Relaxed crystal structures

EuSi2O2N2 (Cmc21), relaxed in r2SCAN:
{"group": "Cmc2_1", "cell": {"a": 14.038, "b": 5.152, "c": 4.732}, "sites": [["Eu", "4a", 0, 0.73, 0.25], ["Si", "8b", 0.1963, 0.1693, 0.3034], ["N", "8b", 0.2135, 0.1388, 0.6648], ["O", "8b", 0.0898, 0.2667, 0.2379]]}

EuSiO2(OH)2 (C2), relaxed in r2SCAN:
{"group": "C2", "cell": {"a": 7.053, "b": 6.755, "c": 5.399, "beta": 135}, "sites": [["Eu", "2a", 0, 0.5, 0], ["Si", "2a", 0, 0.0377, 0], ["O", "4c", 0.2284, 0.1673, 0.0807], ["O", "4c", 0.1407, 0.8875, 0.3407], ["H", "4c", 1.0015, 0.8084, 0.2989]]}

EuBeSiO4 (I-4), relaxed in r2SCAN:
{"group": "I-4", "cell": {"a": 5.017, "c": 6.927}, "sites": [["Eu", "2a", 0, 0, 0], ["Be", "2c", 0, 0.5, 0.25], ["Si", "2b", 0, 0, 0.5], ["O", "8g", 0.1124, 0.2434, 0.3675]]}

EuSiO3 (Cmc21), relaxed in r2SCAN:
{"group": "Cmc2_1", "cell": {"a": 5.469, "b": 12.133, "c": 4.358}, "sites": [["Eu", "4a", 0, 0.6672, 0.787], ["Si", "4a", 0, 0.0799, 0.221], ["O", "8b", 0.241, 0.1511, 0.2892], ["O", "4a", 0, 0.0483, 0.8514]]}

EuMgSiO4 (I-4), relaxed in r2SCAN:
{"group": "I-4", "cell": {"a": 5.374, "c": 6.64}, "sites": [["Eu", "2a", 0, 0, 0], ["Mg", "2c", 0, 0.5, 0.25], ["Si", "2b", 0, 0, 0.5], ["O", "8g", 0.1478, 0.204, 0.3611]]}
